Relaxed point defects in AgHg2InS4 (Cm)

Each is one defect in a periodic cell, named by the atoms that it adds and removes. Nearby atoms may have rearranged, and its site needn't be the most stable one. Unless it was free, the lattice is the bulk crystal's, which may come from another functional.

Mn in place of one In atom (Ag6Hg12In5MnS24, charge +4, atomic moments summing to 2.2 μB), loosely relaxed in r2SCAN+rVV10:
48
Lattice="4.3053 -6.1833 6.4203 4.3053 6.1833 6.4203 -10.8167 -6.1833 6.3277" pbc="T T T"
In -1.586 -2.074 3.011
S -1.595 -4.144 4.5
S -1.504 0 4.47
S -5.435 -4.139 5.219
S 2.153 -2.082 5.191
S 2.151 2.071 5.19
Hg 0.704 -4.119 5.6
Hg 0.77 -0.007 5.695
Ag 4.267 -2.091 6.505
Ag -3.24 -0.004 6.472
Ag 4.262 2.076 6.505
Ag 4.149 -6.192 6.555
Ag -3.315 -4.307 6.566
S -2.977 -2.11 7.725
S 4.611 -4.137 7.806
S 4.578 -0.005 7.785
S 4.609 4.125 7.808
S -3.07 -6.179 8.093
S -6.914 -6.182 8.229
S 0.526 -4.116 8.248
S 0.476 0.008 8.274
Hg -8.243 -8.186 9.051
Hg -8.241 -4.17 9.05
Hg -0.827 -2.074 9.159
Hg -0.829 2.095 9.163
Hg -0.615 -6.165 9.269
In -4.873 -2.075 9.307
Mn -4.922 -6.183 9.418
In 2.724 -4.11 9.432
In 2.691 0 9.4
S -4.845 -8.189 10.746
S -4.845 -4.178 10.749
S -4.861 0.002 10.792
S 2.71 -2.04 10.921
S -1.119 -2.059 11.637
S 6.42 -0.007 11.607
S -1.149 -6.189 11.673
Hg -2.585 -8.265 11.853
Hg -2.583 -4.11 11.858
Hg -2.567 -0.015 11.851
Hg 5.005 -2.079 12.028
Ag 0.999 -1.876 12.993
S 1.328 -4.074 14.145
S -2.772 -8.245 14.567
S -2.775 -4.119 14.568
S 4.826 -2.054 14.673
Hg -3.967 -6.181 15.48
In -0.57 -4.108 15.723

Mn in place of one In atom (Ag6Hg12In5MnS24, charge +2, atomic moments summing to 3.7 μB), loosely relaxed in r2SCAN+rVV10:
48
Lattice="4.3053 -6.1833 6.4203 4.3053 6.1833 6.4203 -10.8167 -6.1833 6.3277" pbc="T T T"
In -1.604 -2.068 2.983
S -1.58 -4.136 4.472
S -1.52 -0.007 4.459
S -5.452 -4.144 5.204
S 2.151 -2.078 5.183
S 2.154 2.067 5.188
Hg 0.726 -4.107 5.615
Hg 0.787 -0.002 5.637
Ag 4.233 -6.181 6.476
Ag -3.305 -4.227 6.496
Ag 4.304 -2.089 6.468
Ag -3.252 -0.001 6.451
Ag 4.315 2.069 6.465
S -2.968 -2.095 7.744
S 4.584 -4.137 7.817
S 4.586 -0.008 7.786
S 4.587 4.129 7.8
S -3.108 -6.17 7.982
S -6.935 -6.181 8.234
S 0.494 -4.126 8.26
S 0.506 0 8.256
Hg -8.31 -8.18 9.037
Hg -8.303 -4.171 9.042
Hg -0.786 -6.173 9.188
Hg -0.825 -2.043 9.175
Hg -0.83 2.049 9.17
In -4.847 -2.09 9.342
In 2.697 -4.125 9.413
In 2.714 -0.006 9.396
Mn -4.872 -6.179 9.452
S -4.816 -8.195 10.78
S -4.809 -4.16 10.782
S -4.826 0 10.789
S 2.721 -2.054 10.897
S -1.126 -6.194 11.648
S -1.138 -2.054 11.628
S 6.402 -0.008 11.62
Hg -2.565 -8.254 11.949
Hg -2.557 -4.128 11.949
Hg 5.027 -2.088 12.042
Hg -2.586 -0.013 12.044
Ag 1.007 -1.938 12.932
S 1.33 -4.087 14.16
S -2.746 -8.239 14.605
S -2.747 -4.118 14.605
S 4.796 -2.055 14.684
Hg -4.03 -6.175 15.492
In -0.545 -4.09 15.765

Mn in place of one In atom (Ag6Hg12In5MnS24, atomic moments summing to 3.7 μB), loosely relaxed in r2SCAN+rVV10:
48
Lattice="4.3053 -6.1833 6.4203 4.3053 6.1833 6.4203 -10.8167 -6.1833 6.3277" pbc="T T T"
In -1.597 -2.061 2.963
S -1.578 -4.123 4.457
S -1.511 -0.003 4.451
S -5.477 -4.128 5.195
S 2.149 -2.083 5.233
S 2.151 2.08 5.233
Hg 0.722 -4.109 5.62
Hg 0.811 -0.001 5.635
Ag -3.299 -4.166 6.442
Ag -3.218 0.005 6.406
S 4.569 -4.119 7.812
S -2.978 -2.075 7.757
S 4.562 -0.004 7.812
S 4.566 4.113 7.808
S -3.099 -6.18 7.856
S -6.959 -6.186 8.295
S 0.491 -4.124 8.272
S 0.494 0.002 8.273
Hg -8.413 -8.163 9.075
Hg -0.916 -6.173 9.111
Hg -8.408 -4.202 9.075
Hg -0.841 -2.059 9.161
Hg -0.84 2.063 9.165
Mn -4.827 -6.191 9.417
In 2.711 -4.13 9.388
In -4.852 -2.091 9.353
In 2.715 -0.006 9.394
S -4.775 -8.207 10.767
S -4.774 -4.166 10.763
S -4.787 -0.001 10.806
S 2.73 -2.065 10.881
S -1.104 -6.186 11.606
S -1.169 -2.063 11.612
S 6.407 0 11.669
Hg -2.548 -8.221 12.028
Hg -2.549 -4.149 12.027
Hg 5.034 -2.076 12.045
Hg -2.564 -0.005 12.146
Ag -6.396 -8.252 12.713
Ag -6.392 -4.126 12.714
Ag -6.475 -0.001 12.747
Ag 1.003 -2.009 12.866
S 1.328 -4.103 14.179
S -2.767 -8.247 14.661
S -2.767 -4.118 14.66
S 4.791 -2.054 14.695
Hg -4.122 -6.18 15.529
In -0.548 -4.099 15.773

Mn in place of one In atom (Ag6Hg12In5MnS24, charge -2, atomic moments summing to 3.9 μB), relaxed in r2SCAN+rVV10:
48
Lattice="4.3053 -6.1833 6.4203 4.3053 6.1833 6.4203 -10.8167 -6.1833 6.3277" pbc="T T T"
In -1.59 -2.073 2.994
S -1.557 -4.135 4.461
S -1.514 -0.011 4.457
S -5.446 -4.114 5.201
S 2.154 -2.082 5.233
S 2.153 2.079 5.232
Hg 0.774 -0.001 5.649
Hg 0.717 -4.119 5.667
Ag -10.78 -6.182 6.338
Ag -3.22 -4.174 6.414
Ag -3.205 -0.002 6.367
S 4.574 -4.11 7.817
S -3 -2.064 7.77
S 4.572 -0.001 7.815
S 4.573 4.112 7.818
S -3.124 -6.188 7.858
S -6.982 -6.182 8.291
S 0.489 -4.129 8.288
S 0.501 0.001 8.278
Hg -8.42 -8.178 9.081
Hg -0.974 -6.178 9.094
Hg -8.42 -4.183 9.08
Hg -0.867 -2.06 9.146
Hg -0.866 2.066 9.146
Mn -4.87 -6.183 9.405
In 2.716 -4.136 9.413
In -4.851 -2.086 9.352
In 2.723 -0.013 9.418
S -4.783 -8.22 10.764
S -4.786 -4.148 10.767
S -4.771 -0.002 10.813
S 2.751 -2.071 10.88
S -1.12 -6.18 11.609
S -1.145 -2.064 11.62
S 6.44 -0.001 11.665
Hg -2.549 -8.231 11.981
Hg -2.552 -4.13 11.982
Hg 5.023 -2.066 12.086
Hg -2.519 0.005 12.124
Ag -6.428 -8.243 12.709
Ag -6.433 -4.122 12.715
Ag 1.082 -2.014 12.826
S 1.308 -4.123 14.188
S -2.76 -8.241 14.653
S -2.759 -4.12 14.654
S 4.794 -2.05 14.708
Hg -4.132 -6.179 15.529
In -0.543 -4.103 15.771

Mn in place of one In atom (Ag6Hg12In5MnS24, charge -1, atomic moments summing to 4.5 μB), relaxed in r2SCAN+rVV10:
48
Lattice="4.3053 -6.1833 6.4203 4.3053 6.1833 6.4203 -10.8167 -6.1833 6.3277" pbc="T T T"
In -1.591 -2.066 2.961
S -1.557 -4.126 4.448
S -1.503 -0.005 4.442
S -5.45 -4.12 5.213
S 2.129 -2.08 5.229
S 2.13 2.079 5.227
Hg 0.718 -4.113 5.664
Hg 0.79 0 5.668
Ag -3.24 -4.185 6.417
Ag -3.193 -0.001 6.379
S 4.57 -4.114 7.814
S -2.976 -2.07 7.756
S 4.574 -0.004 7.815
S 4.569 4.11 7.814
S -3.09 -6.187 7.859
S -6.985 -6.184 8.279
S 0.491 -4.128 8.294
S 0.498 0.003 8.292
Hg -8.408 -8.173 9.07
Hg -0.983 -6.176 9.138
Hg -8.403 -4.192 9.067
Hg -0.89 -2.061 9.172
Hg -0.89 2.072 9.173
In -4.831 -2.087 9.349
Mn -4.86 -6.188 9.407
In 2.717 -4.13 9.382
In 2.725 -0.008 9.387
S -4.779 -8.229 10.774
S -4.783 -4.143 10.774
S -4.789 -0.001 10.811
S 2.75 -2.067 10.87
S -1.108 -6.182 11.634
S -1.147 -2.062 11.631
S 6.402 0.001 11.66
Hg -2.55 -8.229 12.002
Hg -2.554 -4.137 11.999
Hg 5.027 -2.07 12.086
Hg -2.544 0.001 12.112
Ag -6.427 -8.244 12.698
Ag -6.43 -4.13 12.703
Ag -6.491 -0.001 12.745
Ag 1.061 -2.003 12.835
S 1.33 -4.117 14.177
S -2.753 -8.245 14.66
S -2.754 -4.118 14.659
S 4.794 -2.05 14.715
Hg -4.106 -6.18 15.519
In -0.525 -4.101 15.768

Mn in place of one In atom (Ag6Hg12In5MnS24, charge +1, atomic moments summing to 2.9 μB), loosely relaxed in r2SCAN+rVV10:
48
Lattice="4.3053 -6.1833 6.4203 4.3053 6.1833 6.4203 -10.8167 -6.1833 6.3277" pbc="T T T"
In -1.605 -2.062 2.951
S -1.577 -4.124 4.441
S -1.52 -0.007 4.439
S -5.463 -4.115 5.194
S 2.136 -2.064 5.199
S 2.147 2.096 5.212
Hg 0.718 -4.094 5.603
Hg 0.794 0.026 5.628
Ag 4.293 -6.158 6.447
Ag -3.227 0.022 6.42
Ag -3.297 -4.161 6.459
S -2.971 -2.063 7.748
S 4.572 -4.111 7.818
S 4.563 0.002 7.794
S 4.581 4.126 7.776
S -3.084 -6.144 7.899
S -6.951 -6.165 8.27
S 0.488 -4.11 8.251
S 0.484 0.01 8.251
Hg -8.365 -8.157 9.046
Hg -0.854 -6.163 9.138
Hg -8.354 -4.17 9.06
Hg -0.837 -2.045 9.169
Hg -0.842 2.067 9.164
In -4.854 -2.066 9.342
Mn -4.84 -6.165 9.42
In 2.687 -4.126 9.397
In 2.691 -0.006 9.386
S -4.806 -8.18 10.773
S -4.788 -4.135 10.765
S -4.803 0.022 10.806
S 2.722 -2.057 10.878
S -1.11 -6.176 11.619
S -1.144 -2.045 11.618
S 6.405 0.011 11.638
Hg -2.559 -8.221 11.973
Hg -2.543 -4.124 11.978
Hg 5.016 -2.058 12.037
Hg -2.564 0.005 12.098
Ag -6.459 -8.258 12.743
Ag -6.424 -4.128 12.729
Ag 1.015 -1.954 12.906
S 1.329 -4.077 14.168
S -2.764 -8.23 14.629
S -2.766 -4.103 14.631
S 4.79 -2.049 14.676
Hg -4.083 -6.167 15.501
In -0.552 -4.074 15.766
